Relaxed surfaces of Ga4AsP3 (P-43m)

Miller indices refer to the conventional cell with roughly a = 5.6 Å. A slab's termination, or an adsorbate's site, needn't be the most stable one. Unless it was free, the lattice is the bulk crystal's, which may come from another functional.

A (100) slab with H added as an adsorbate (As4Ga16HP12, net moment 1 μB), relaxed in r2SCAN with the first 22 atoms held:
33
Lattice="5.5045 0 0 0 11.0091 0 0 0 24.9491" pbc="T T F"
As 4.818 10.587 5.602
P 3.136 8.881 5.738
Ga 1.261 9.756 7.041
Ga 4.023 1.275 7.224
Ga 2.157 3.283 7.292
Ga 3.843 7.384 7.337
P 2.784 5.5 8.307
P 0.032 2.727 8.385
P 0.105 8.281 8.52
P 2.593 0.017 8.581
Ga 4.178 4.144 9.75
Ga 1.475 6.865 9.8
Ga 4.062 9.618 9.818
Ga 1.322 1.434 9.914
P 2.765 2.778 11.202
As 0.071 5.5 11.185
P 2.74 8.283 11.247
As 5.434 11.005 11.264
Ga 4.183 6.939 12.535
Ga 4.03 1.36 12.649
Ga 1.442 4.114 12.631
Ga 1.326 9.648 12.699
P 5.4 2.774 13.935
P 2.912 5.524 13.866
P 5.496 8.211 14.037
P 2.688 0.023 14.12
Ga 1.663 1.903 15.136
Ga 1.471 6.754 15.219
Ga 4.235 4.253 15.411
Ga 3.847 9.306 15.425
H 2.627 8.061 15.744
P 2.359 3.391 16.734
As 0.663 5.086 16.853

A (100) slab with H added as an adsorbate (As4Ga16HP12, net moment 1 μB), relaxed in r2SCAN with the first 22 atoms held:
33
Lattice="5.5045 0 0 0 11.0091 0 0 0 24.9491" pbc="T T F"
As 4.818 10.587 5.602
P 3.136 8.881 5.738
Ga 1.261 9.756 7.041
Ga 4.023 1.275 7.224
Ga 2.157 3.283 7.292
Ga 3.843 7.384 7.337
P 2.784 5.5 8.307
P 0.032 2.727 8.385
P 0.105 8.281 8.52
P 2.593 0.017 8.581
Ga 4.178 4.144 9.75
Ga 1.475 6.865 9.8
Ga 4.062 9.618 9.818
Ga 1.322 1.434 9.914
P 2.765 2.778 11.202
As 0.071 5.5 11.185
P 2.74 8.283 11.247
As 5.434 11.005 11.264
Ga 4.183 6.939 12.535
Ga 4.03 1.36 12.649
Ga 1.442 4.114 12.631
Ga 1.326 9.648 12.699
P 5.424 2.755 13.925
P 2.884 5.545 13.87
P 5.467 8.224 14.043
P 2.726 10.977 14.127
Ga 1.67 1.819 15.105
Ga 1.862 7.262 15.18
Ga 4.226 4.241 15.336
Ga 3.673 9.085 15.447
As 0.843 5.162 16.441
P 2.374 3.403 16.661
H 4.2 9.625 16.805

A (100) slab with H added as an adsorbate (As4Ga16HP12, net moment 1 μB), relaxed in r2SCAN with the first 22 atoms held:
33
Lattice="5.5045 0 0 0 11.0091 0 0 0 24.9491" pbc="T T F"
As 4.818 10.587 5.602
P 3.136 8.881 5.738
Ga 1.261 9.756 7.041
Ga 4.023 1.275 7.224
Ga 2.157 3.283 7.292
Ga 3.843 7.384 7.337
P 2.784 5.5 8.307
P 0.032 2.727 8.385
P 0.105 8.281 8.52
P 2.593 0.017 8.581
Ga 4.178 4.144 9.75
Ga 1.475 6.865 9.8
Ga 4.062 9.618 9.818
Ga 1.322 1.434 9.914
P 2.765 2.778 11.202
As 0.071 5.5 11.185
P 2.74 8.283 11.247
As 5.434 11.005 11.264
Ga 4.183 6.939 12.535
Ga 4.03 1.36 12.649
Ga 1.442 4.114 12.631
Ga 1.326 9.648 12.699
P 5.445 2.756 13.936
P 2.893 5.541 13.861
P 2.7 0.004 14.128
P 5.468 8.234 14.059
Ga 3.368 8.879 15.079
Ga 1.573 6.904 15.242
Ga 4.329 4.32 15.324
Ga 1.245 1.474 15.447
P 2.301 3.489 16.442
As 0.682 5.19 16.837
H 2.594 3.155 17.785

A (100) slab with H added as an adsorbate (As4Ga16HP12, net moment 1 μB), relaxed in r2SCAN with the first 22 atoms held:
33
Lattice="5.5045 0 0 0 11.0091 0 0 0 24.9491" pbc="T T F"
As 4.818 10.587 5.602
P 3.136 8.881 5.738
Ga 1.261 9.756 7.041
Ga 4.023 1.275 7.224
Ga 2.157 3.283 7.292
Ga 3.843 7.384 7.337
P 2.784 5.5 8.307
P 0.032 2.727 8.385
P 0.105 8.281 8.52
P 2.593 0.017 8.581
Ga 4.178 4.144 9.75
Ga 1.475 6.865 9.8
Ga 4.062 9.618 9.818
Ga 1.322 1.434 9.914
P 2.765 2.778 11.202
As 0.071 5.5 11.185
P 2.74 8.283 11.247
As 5.434 11.005 11.264
Ga 4.183 6.939 12.535
Ga 4.03 1.36 12.649
Ga 1.442 4.114 12.631
Ga 1.326 9.648 12.699
P 5.417 2.753 13.924
P 2.873 5.548 13.869
P 5.467 8.234 14.052
P 2.737 10.987 14.132
Ga 1.652 1.801 15.097
Ga 1.789 7.176 15.216
Ga 4.15 4.187 15.315
Ga 3.645 9.051 15.541
As 0.775 5.089 16.463
P 2.369 3.325 16.705
H 0.456 5.22 17.936
